Relaxed structures from a DFT study of interstitial H near the interface of amorphous SiO2 on amorphous InGaZnO4 (model 2)

They can include metastable forms and reference structures, such as a clean host or a free molecule. Learned potentials proposed many of the starting structures, and made any amorphous part.

A periodic cell (Ga20HIn20O150Si35Zn20, charge +1), relaxed in HSE06:
246
Lattice="11 0 0 0 11 0 0 0 26.7144" pbc="T T T"
In 8.361 5.697 0.029
In 0.02 9.065 0.063
O 3.558 9.092 0.123
Zn 9.029 1.172 0.205
O 6.973 1.423 0.163
O 7.237 3.92 0.543
Zn 10.738 3.526 0.608
O 6.744 6.877 0.728
Zn 5.89 0.092 0.913
O 6.852 9.446 0.905
O 9.773 10.581 0.981
Ga 2.565 10.562 1.091
Zn 2.712 7.613 1.228
O 9.818 7.892 1.354
Zn 2.359 2.614 1.731
O 4.007 6.306 1.733
O 4.252 0.048 1.793
O 9.529 2.427 1.756
O 1.494 9.211 1.81
O 1.003 4.119 2.026
O 1.658 0.894 2.149
O 9.074 5.365 2.061
Zn 10.76 6.55 2.304
In 8.546 9.265 2.26
Zn 10.588 0.783 2.414
In 7.933 3.47 2.592
In 5.781 6.688 2.594
O 3.49 3.376 3.037
O 1.521 6.87 2.958
In 2.885 5.316 3.209
O 6.632 2.08 3.402
O 7.496 7.683 3.455
Ga 4.576 10.305 3.472
O 8.949 10.854 3.529
Ga 1.648 8.631 3.63
O 6.795 5.12 3.667
O 3.543 8.805 3.749
In 0.112 3.656 3.825
Ga 8.534 6.033 3.803
O 6.371 10.238 3.782
Zn 4.835 2.448 4.029
Zn 1.938 0.861 4.239
O 0.182 1.683 4.23
Ga 7.394 0.71 4.394
O 9.189 4.101 4.393
O 4.477 6.308 4.449
O 10.098 6.745 4.436
O 3.883 0.668 4.501
O 0.939 10.044 4.621
Zn 10.112 0.147 5.128
O 1.555 4.704 5.103
Zn 6.902 8.726 5.111
Ga 5.781 5.202 5.345
Ga 3.728 7.763 5.464
O 8.64 1.386 5.639
O 4.613 3.706 5.619
O 1.797 7.821 5.571
O 5.044 9.054 5.982
Ga 2.803 3.672 6.107
In 0.272 6.382 6.121
O 8.335 9.591 6.099
O 2.368 1.871 6.249
O 6.672 6.79 6.192
O 6.178 1.016 6.262
In 9.029 3.296 6.387
O 7.078 4.295 6.441
In 4.333 0.106 6.506
Ga 1.119 9.524 6.465
O 0.01 0.015 6.917
O 3.952 6.747 7.069
O 9.577 5.372 7.159
Zn 7.865 0.44 7.254
Zn 6.154 2.747 7.265
O 2.715 9.943 7.269
Ga 0.898 1.549 7.358
O 10.867 3.065 7.403
Ga 7.764 5.855 7.369
Zn 5.546 7.801 7.501
O 10.91 8.377 7.5
Ga 9.101 8.888 7.56
O 2.812 4.154 7.873
O 8.044 2.339 8.115
O 1.071 6.16 8.247
Ga 2.966 5.963 8.365
O 8.292 7.474 8.438
O 4.427 0.672 8.592
Zn 10.979 4.56 8.635
O 8.416 10.194 8.749
Zn 3.353 2.55 8.841
O 1.669 1.497 9.034
O 5.437 3.107 9.035
O 7.171 5.365 9.111
O 5.427 8.791 9.074
In 3.55 9.777 9.166
Ga 0.665 7.859 9.289
O 2.586 7.832 9.614
Ga 8.577 2.752 9.789
Ga 5.643 4.699 9.927
O 4.096 5.737 9.862
Ga 8.727 6.237 9.885
Zn 9.901 10.662 9.951
O 9.956 1.591 10.127
O 0.523 9.616 10.085
O 9.447 4.439 10.202
In 7.131 9.039 10.165
In 5.238 1.384 10.438
Ga 0.696 2.07 10.438
O 10.382 7.099 10.417
O 3.672 2.724 10.833
O 1.017 3.884 10.803
O 7.373 2.183 11.109
Ga 3.64 7.141 11.125
O 3.508 10.691 11.052
O 7.875 7.223 11.219
O 6.13 10.643 11.267
O 8.77 9.838 11.451
Ga 2.717 4.025 11.611
O 5.942 4.779 11.762
O 5.261 7.829 11.843
In 1.592 10.22 11.768
O 0.847 1.165 11.999
Zn 10.509 4.484 11.962
O 2.868 5.806 12.25
In 9.597 8.066 12.258
O 2.729 8.44 12.331
In 7.687 0.465 12.361
In 4.543 9.667 12.587
Zn 6.867 3.387 12.709
In 6.631 6.458 12.764
O 10.758 6.222 12.986
Zn 1.516 7.191 13.197
O 0.248 8.986 13.316
O 6.142 1.768 13.408
O 2.576 3.501 13.37
O 10.356 3.288 13.602
O 8.089 4.534 13.69
In 1.141 1.978 13.857
H 10.508 6.021 13.901
O 8.198 7.456 13.857
O 2.035 10.825 13.863
O 8.394 0.028 14.14
O 5.294 10.488 14.237
In 3.393 5.115 14.292
O 5.212 6.237 14.399
Si 0.896 9.919 14.533
Si 5.479 1.009 14.695
Si 9.21 3.841 14.653
O 4.06 1.699 15.099
O 2.086 6.564 15.053
O 10.812 10.979 15.092
Si 8.104 7.844 15.438
Si 9.25 10.607 15.389
O 8.517 2.704 15.565
O 3.955 8.278 15.569
O 1.611 2.59 15.706
O 9.947 4.872 15.718
Si 5.221 7.285 15.679
O 6.539 8.181 15.701
O 1.392 8.979 15.731
O 9.158 9.022 15.685
O 6.389 1.207 16.021
Si 2.463 7.828 16.032
Si 3.131 2.497 16.131
O 3.85 4.062 16.189
O 8.416 6.707 16.517
Si 7.83 1.64 16.587
O 8.806 0.37 16.722
O 4.99 6.324 16.954
Si 9.431 5.601 17.098
Si 4.725 4.804 17.411
O 3.166 1.935 17.622
O 6.126 4.086 17.602
O 2.485 7.541 17.595
O 10.55 6.288 18.044
O 7.72 2.185 18.095
O 8.633 4.619 18.075
O 0.76 0.796 18.397
Si 7.404 3.695 18.526
O 3.862 4.729 18.741
Si 2.042 1.769 18.768
O 1.443 3.193 19.23
Si 2.562 7.926 19.165
O 9.903 9.786 19.243
O 2.985 9.456 19.428
Si 10.876 0.065 19.56
Si 10.84 6.569 19.637
O 1.131 7.522 19.761
O 2.93 1.077 19.929
O 3.665 7.041 19.911
O 7.145 3.833 20.092
Si 3.822 5.473 20.189
O 9.941 1.145 20.343
O 0.085 5.138 20.375
O 9.682 7.437 20.376
Si 2.586 10.61 20.503
Si 1.239 4.016 20.609
Si 9.308 9.004 20.578
O 0.99 10.54 20.623
O 7.723 9.07 20.948
O 2.6 4.809 20.99
O 5.197 5.345 20.962
Si 6.447 4.455 21.411
Si 9.426 0.596 21.788
O 0.974 2.915 21.762
O 9.85 9.984 21.812
O 7.809 0.545 21.909
O 3.239 10.481 21.941
O 7.441 5.42 22.194
Si 7.282 10.019 22.22
O 5.87 3.239 22.287
O 5.693 9.893 22.31
O 10.077 1.525 22.93
Si 4.43 10.605 23
Si 0.487 2.293 23.166
O 8.835 7.393 23.347
O 4.87 1.099 23.4
O 9.678 5 23.391
Si 8.303 5.862 23.481
Si 5.304 2.621 23.64
O 7.882 9.717 23.705
O 1.41 1.248 24.017
O 3.959 3.368 24.202
O 0.509 3.498 24.228
O 0.977 6.02 24.304
O 3.916 9.889 24.337
Si 8.902 8.643 24.374
Si 10.815 4.91 24.502
O 6.453 2.799 24.777
O 3.26 7.345 24.821
O 10.332 9.146 24.845
O 7.563 5.598 24.861
Si 2.091 6.39 25.413
Si 4.037 8.664 25.364
O 5.619 8.333 25.465
Si 1.22 1.3 25.642
Si 3.474 3.538 25.727
O 8.199 8.135 25.779
O 2.788 4.979 25.942
O 10.24 4.923 26.04
O 10.801 1.855 26.18
O 2.381 2.395 26.262
O 1.554 10.846 26.257
Si 6.358 2.877 26.392
Si 6.785 8.224 26.541
O 1.343 7.17 26.612
O 4.759 3.173 26.69

A periodic cell (Ga40HIn40O300Si70Zn40, charge +1), relaxed in HSE06:
491
Lattice="11 11 0 -11 11 0 0 0 26.7144" pbc="T T T"
In -2.657 5.688 0.049
In -2.658 16.684 0.049
In 0.002 9.038 0.076
O -7.471 9.071 0.125
O 3.536 9.065 0.126
O -4.048 12.399 0.131
O 6.95 12.404 0.131
In -0.005 20.045 0.078
Zn -1.989 12.144 0.207
Zn 9.01 12.148 0.206
O -3.775 3.896 0.533
O -3.773 14.891 0.529
Zn -0.294 3.51 0.621
Zn -0.291 14.508 0.618
O -4.278 6.868 0.736
O 6.73 6.868 0.742
O -4.182 9.435 0.914
O 6.818 9.434 0.914
Zn -5.127 11.094 0.932
Zn 5.873 11.092 0.922
O -1.248 10.553 0.985
O 9.745 10.557 0.989
Ga -8.457 10.539 1.103
Ga 2.55 10.535 1.101
Zn 2.689 7.577 1.226
Zn 2.682 18.586 1.228
O -1.211 7.858 1.351
O -1.214 18.866 1.357
Zn 2.334 2.59 1.728
O 3.989 6.274 1.725
Zn 2.338 13.587 1.725
O 3.98 17.28 1.721
O -1.504 2.395 1.753
O 1.472 9.183 1.808
O -6.771 11.027 1.8
O 4.236 11.027 1.8
O -1.5 13.396 1.753
O 1.468 20.186 1.816
O 0.976 4.084 2.033
O 0.981 15.086 2.028
O -1.948 5.332 2.061
O 1.639 11.869 2.149
O -1.947 16.335 2.064
O -9.368 11.871 2.153
Zn -0.269 6.53 2.327
In -2.482 9.235 2.264
In 8.513 9.241 2.272
Zn -0.274 17.538 2.33
Zn -0.445 0.759 2.43
Zn -0.438 11.754 2.423
In -3.098 3.434 2.593
In -5.251 6.666 2.596
In 5.754 6.667 2.602
In -3.096 14.435 2.593
O 1.509 6.84 2.945
O -7.498 14.358 2.99
O 3.498 14.358 2.994
O 1.501 17.845 2.955
In 2.872 5.284 3.214
In 2.864 16.285 3.205
O -4.396 13.037 3.391
O 6.605 13.037 3.4
O -3.526 7.651 3.457
O 7.476 7.653 3.465
Ga -6.449 10.282 3.481
Ga 4.562 10.28 3.48
O -2.076 10.82 3.534
O 8.931 10.823 3.545
O -4.237 5.083 3.648
Ga 1.638 8.598 3.63
Ga 1.628 19.602 3.64
O -7.478 8.781 3.75
O 3.534 8.777 3.736
O -4.231 16.086 3.661
In 0.092 3.634 3.841
Ga -2.498 5.993 3.803
O -4.655 10.205 3.781
O 6.357 10.205 3.787
In 0.088 14.63 3.83
Ga -2.496 16.994 3.809
Zn -6.193 13.425 4.025
Zn 4.804 13.418 4.024
O 0.162 1.657 4.237
Zn -9.092 11.827 4.247
Zn 1.914 11.827 4.244
O 0.162 12.654 4.227
O -1.843 4.058 4.383
O 4.462 6.284 4.437
O -0.917 6.701 4.411
Ga -3.64 11.675 4.409
Ga 7.365 11.679 4.418
O -1.841 15.059 4.38
O 4.445 17.282 4.432
O -0.922 17.707 4.424
O -7.151 11.648 4.502
O 3.856 11.641 4.506
O 0.919 10.017 4.609
O 0.916 21.016 4.629
O 1.552 4.664 5.099
Zn -4.126 8.696 5.117
Zn 6.887 8.697 5.13
Zn -0.912 11.119 5.134
Zn 10.093 11.12 5.149
O 1.536 15.667 5.098
Ga -5.248 16.169 5.347
Ga 5.741 16.161 5.329
Ga -7.289 7.737 5.468
Ga 3.715 7.737 5.462
O 1.785 7.796 5.546
O -2.387 12.345 5.641
O -6.423 14.682 5.605
O 4.568 14.679 5.601
O 1.775 18.794 5.57
O 8.616 12.343 5.655
O -5.978 9.029 5.99
O 5.026 9.027 5.984
Ga 2.781 3.646 6.149
In 0.253 6.359 6.107
O -4.366 6.733 6.146
O -2.709 9.577 6.118
O 8.308 9.567 6.136
Ga 2.771 14.644 6.133
In 0.252 17.353 6.116
O 6.654 6.745 6.183
O -4.845 11.983 6.254
O 6.157 11.976 6.263
O -8.634 12.837 6.304
O 2.356 12.837 6.284
In -1.988 3.247 6.391
O -3.95 4.235 6.408
In -1.991 14.244 6.383
O -3.943 15.245 6.427
Ga 1.093 9.495 6.455
In -6.705 11.097 6.514
In 4.301 11.082 6.52
Ga 1.095 20.497 6.48
O -0.006 10.985 6.911
O -0.004 21.991 6.929
O 3.941 6.705 7.044
O -1.452 5.32 7.099
O -1.434 16.302 7.101
O 3.94 17.711 7.053
Ga -3.265 5.8 7.324
O -8.306 9.916 7.277
O 2.688 9.903 7.269
Zn -3.161 11.384 7.271
Zn 7.838 11.39 7.287
Zn -4.854 13.705 7.268
Zn 6.148 13.706 7.267
Ga -3.24 16.806 7.349
Ga 0.886 1.511 7.411
O -0.143 3.026 7.392
O -0.133 8.341 7.442
Ga 0.884 12.5 7.396
O -0.155 14.006 7.395
Zn -5.448 7.755 7.497
Zn 5.534 7.756 7.503
O -0.114 19.357 7.51
Ga -1.95 8.844 7.577
Ga -1.935 19.858 7.605
O 2.811 4.138 7.909
O 2.779 15.145 7.891
O -2.96 13.275 8.129
O 8.035 13.286 8.137
O 1.048 6.115 8.174
O 1.026 17.115 8.22
O -2.789 7.404 8.35
Ga 2.95 5.972 8.374
Ga 2.934 16.973 8.367
O -2.681 18.378 8.394
Zn -0.08 4.548 8.598
O -6.583 11.631 8.595
O 4.397 11.632 8.598
Zn -0.062 15.517 8.59
O -2.63 10.124 8.791
O 8.347 10.124 8.807
Zn -7.683 13.522 8.882
Zn 3.311 13.535 8.861
O -5.592 14.085 9.011
O 5.383 14.095 8.999
O -3.834 5.276 9.072
O -5.581 8.725 9.083
O 5.406 8.749 9.069
O -9.369 12.468 9.1
O 1.639 12.473 9.078
O -3.817 16.294 9.092
Ga 0.641 7.827 9.225
In -7.434 9.716 9.161
In 3.528 9.722 9.173
Ga 0.634 18.818 9.284
O 2.55 7.758 9.566
O 2.548 18.777 9.554
Ga -2.422 2.727 9.812
O 4.154 5.779 9.821
Ga -2.311 6.203 9.822
Ga -2.417 13.687 9.805
O 4.12 16.755 9.825
Ga -5.361 15.673 9.91
Ga 5.631 15.675 9.915
Ga -2.29 17.194 9.868
O 0.484 9.583 10.039
Zn -1.175 10.587 10.023
Zn 9.784 10.625 10.043
O -1.525 4.41 10.135
O 0.401 20.546 10.143
O -1.066 1.543 10.199
O -0.697 7.095 10.239
O -1.051 12.523 10.205
O -1.536 15.389 10.165
In -3.944 8.984 10.275
In 6.997 9.009 10.309
In -5.721 12.358 10.403
In 5.265 12.386 10.393
O -0.619 18.016 10.423
Ga 0.667 2.02 10.533
Ga 0.691 12.986 10.528
O 3.677 13.666 10.846
O 1.039 3.808 10.9
O -7.292 13.658 10.858
O 1.025 14.793 10.909
O -7.514 10.599 11.04
Ga 3.673 7.09 11.146
O 3.448 10.567 11.059
O -3.658 13.149 11.1
O 7.326 13.19 11.103
Ga 3.686 18.091 11.12
O -3.145 7.157 11.18
O -3.123 18.183 11.201
O -4.906 10.64 11.299
O 6.055 10.679 11.297
O -2.279 9.755 11.533
O 8.661 9.796 11.547
Ga 2.74 3.909 11.684
In 1.542 10.094 11.742
In -9.423 10.154 11.732
Ga 2.733 14.929 11.679
O -5.067 15.773 11.738
O 5.89 15.777 11.748
Zn -0.432 4.69 11.915
O -5.731 7.856 11.887
O 5.283 7.887 11.884
Zn -0.497 15.533 11.917
O 0.895 1.113 12.109
O 0.908 12.09 12.105
In -1.363 7.958 12.25
O -8.299 8.305 12.232
In -1.374 19.052 12.228
O 2.991 5.68 12.256
O 2.693 8.265 12.304
O 2.935 16.714 12.26
In -3.371 11.406 12.436
In 7.564 11.452 12.454
In -6.586 9.657 12.705
In 4.363 9.665 12.75
Zn -4.123 14.384 12.658
Zn 6.896 14.422 12.677
O -0.242 6.324 12.84
In -4.331 6.438 12.77
In -4.337 17.442 12.76
O -0.223 17.228 12.99
Zn 1.446 7.046 13.193
Zn 1.552 18.104 13.184
O 0.292 9.067 13.302
O 0.295 19.956 13.319
O 2.618 14.43 13.448
O 2.607 3.417 13.454
O -4.807 12.821 13.499
O 6.162 12.869 13.505
O -2.907 15.669 13.539
O -0.674 3.463 13.614
O -2.938 4.732 13.564
O -0.654 14.423 13.64
O -2.856 7.578 13.831
O -8.611 10.464 13.774
O 2.413 10.513 13.801
O -2.764 18.507 13.839
In 0.947 2.129 13.885
O -2.064 11.693 13.895
O 8.921 11.687 13.871
In 1.007 13.066 13.89
H -0.478 17.04 13.907
O -5.439 10.466 14.177
O 5.579 10.502 14.163
In 3.455 5.081 14.279
In 3.476 16.079 14.284
O -5.732 6.217 14.421
O 5.282 6.199 14.401
Si 1.122 9.856 14.486
Si 1.103 20.83 14.479
Si -1.836 4.086 14.591
Si -1.854 15.011 14.598
Si -5.399 11.972 14.754
Si 5.597 12.003 14.762
O -10.877 11.034 14.966
O 0.149 11.061 15.009
O 2.17 6.503 15.086
O 2.152 17.514 15.064
Si -1.489 10.951 15.17
Si 9.49 10.958 15.152
O -6.843 12.538 15.227
O 4.146 12.545 15.244
O 8.972 9.453 15.336
O -2.686 3.003 15.449
Si -2.844 8.084 15.366
O -2.01 9.45 15.35
Si -2.827 19.072 15.36
O -2.684 13.986 15.511
O -6.983 8.224 15.622
O 4.033 8.222 15.601
O 1.638 2.435 15.731
Si -5.706 7.233 15.719
Si 5.297 7.218 15.694
O 6.602 8.128 15.747
O 1.444 8.913 15.747
O 1.642 13.479 15.734
O -1.152 16.041 15.681
O -1.145 4.999 15.761
O -4.41 8.15 15.8
O 1.428 19.912 15.759
O 6.585 12.141 16.049
Si 2.527 7.768 16.051
O -4.417 12.104 16.05
Si -7.838 13.404 16.136
Si 2.515 18.768 16.059
O 3.867 3.981 16.159
Si 3.162 13.421 16.154
O 3.869 14.994 16.171
O -2.175 7.192 16.509
O -1.835 11.726 16.535
O 9.162 11.746 16.509
Si -3.04 12.789 16.537
Si 7.974 12.836 16.504
O -2.164 18.197 16.524
O 5.101 6.209 16.941
O -5.91 6.22 16.963
Si -1.604 5.811 17.089
Si -1.6 16.798 17.07
Si 4.654 4.736 17.425
Si 4.658 15.744 17.44
O 2.567 7.517 17.626
O 2.538 18.486 17.627
O -7.822 12.945 17.668
O 3.17 12.951 17.681
O -5.073 14.885 17.835
O 5.93 14.888 17.839
O -2.741 5.029 17.926
O -2.721 15.97 17.871
O -3.08 13.347 18.046
O 7.957 13.393 18.015
O -0.439 17.14 18.137
O -0.444 6.171 18.154
O 0.768 0.776 18.409
O 0.764 11.777 18.419
Si -3.602 3.809 18.523
Si -3.608 14.788 18.518
O 3.655 4.833 18.657
O 3.654 15.824 18.67
Si -8.962 12.759 18.791
Si 2.031 12.762 18.803
Si 2.586 7.915 19.194
Si 2.572 18.903 19.192
O -1.112 20.771 19.243
O 1.424 3.172 19.268
O -1.114 9.771 19.257
O 1.413 14.177 19.272
O -8.013 9.44 19.43
O 3.002 9.449 19.447
Si -0.127 11.043 19.571
Si 10.875 11.043 19.561
Si -0.135 6.542 19.708
Si -0.147 17.531 19.697
O 1.14 7.522 19.762
O 1.125 18.513 19.76
O 3.656 7.042 20.009
O -8.083 12.059 19.959
O 2.91 12.069 19.973
O 3.644 18.039 20.011
O -3.659 3.849 20.126
O -3.644 14.867 20.119
Si 3.805 5.454 20.155
Si 3.798 16.451 20.165
O -1.056 1.125 20.344
O -1.293 7.424 20.434
O -1.056 12.128 20.354
O -1.314 18.419 20.401
O 0.139 5.14 20.488
Si -8.424 10.584 20.512
Si 2.577 10.591 20.525
O 0.122 16.136 20.488
Si -1.69 8.986 20.601
O -10.02 10.499 20.623
O 0.981 10.498 20.63
Si -1.697 19.985 20.584
Si 1.272 3.987 20.658
Si 1.26 14.989 20.663
O -5.739 16.245 20.738
O 5.253 16.246 20.753
O 7.716 9.048 20.949
O 2.662 4.741 21.029
O -3.279 9.046 20.961
O 2.647 15.746 21.037
Si -4.504 15.448 21.367
Si 6.49 15.442 21.372
O 0.997 2.872 21.791
O -1.159 9.975 21.83
O 9.839 9.968 21.815
Si -1.588 11.584 21.794
Si 9.416 11.58 21.784
O 0.987 13.873 21.795
O -3.206 11.53 21.897
O 7.798 11.529 21.892
O -7.776 10.438 21.953
O 3.219 10.454 21.968
O -3.636 5.465 22.225
Si -3.728 10.004 22.223
Si 7.271 10.004 22.215
O -5.12 14.251 22.25
O -3.632 16.471 22.222
O -5.317 9.871 22.311
O 5.681 9.877 22.303
O 5.871 14.245 22.254
O -0.942 1.507 22.931
O -0.95 12.514 22.942
Si -6.576 10.596 22.997
Si 4.428 10.597 23.004
Si 0.469 2.268 23.183
Si 0.465 13.27 23.189
O -6.133 12.103 23.343
O -1.376 4.987 23.402
O -2.184 7.393 23.367
O 4.874 12.1 23.365
O -1.376 15.983 23.403
O -2.175 18.39 23.367
Si -2.738 5.87 23.502
Si -2.736 16.87 23.501
Si -5.695 13.622 23.601
Si 5.303 13.623 23.608
O -3.13 9.722 23.712
O 7.867 9.715 23.703
O -9.61 12.226 24.032
O 1.388 12.227 24.033
O 0.466 3.482 24.23
O -7.045 14.356 24.173
O 3.951 14.358 24.175
O 0.47 14.485 24.235
O 0.941 6.003 24.293
O 0.937 17.008 24.295
Si -2.117 8.645 24.39
O -7.073 9.909 24.358
O 3.936 9.9 24.361
Si -2.116 19.646 24.387
Si -0.225 4.896 24.503
Si -0.225 15.898 24.505
O -4.55 13.79 24.745
O 6.449 13.8 24.75
O 3.221 7.353 24.794
O 3.216 18.36 24.795
O -3.47 5.612 24.886
O -0.684 9.142 24.858
O -3.47 16.612 24.884
O -0.686 20.151 24.857
Si 2.066 6.38 25.39
Si -6.988 8.66 25.364
Si 4.018 8.651 25.365
Si 2.063 17.386 25.393
O -5.412 8.304 25.47
O 5.594 8.293 25.471
Si 1.207 1.284 25.656
Si 3.465 3.526 25.701
Si 1.209 12.283 25.657
Si 3.463 14.531 25.703
O -2.829 8.149 25.79
O -2.826 19.149 25.788
O 2.781 4.971 25.902
O 2.778 15.976 25.903
O -0.786 4.908 26.044
O -0.787 15.909 26.045
O -0.213 1.839 26.19
O 2.371 2.387 26.249
O -0.211 12.836 26.192
O -9.46 10.83 26.267
O 1.548 10.83 26.265
O 2.371 13.39 26.25
Si -4.651 13.859 26.364
Si 6.347 13.865 26.367
Si -4.245 8.214 26.549
O 1.325 7.149 26.598
Si 6.76 8.212 26.551
O 1.319 18.154 26.601
O -6.247 14.16 26.656
O 4.75 14.167 26.66
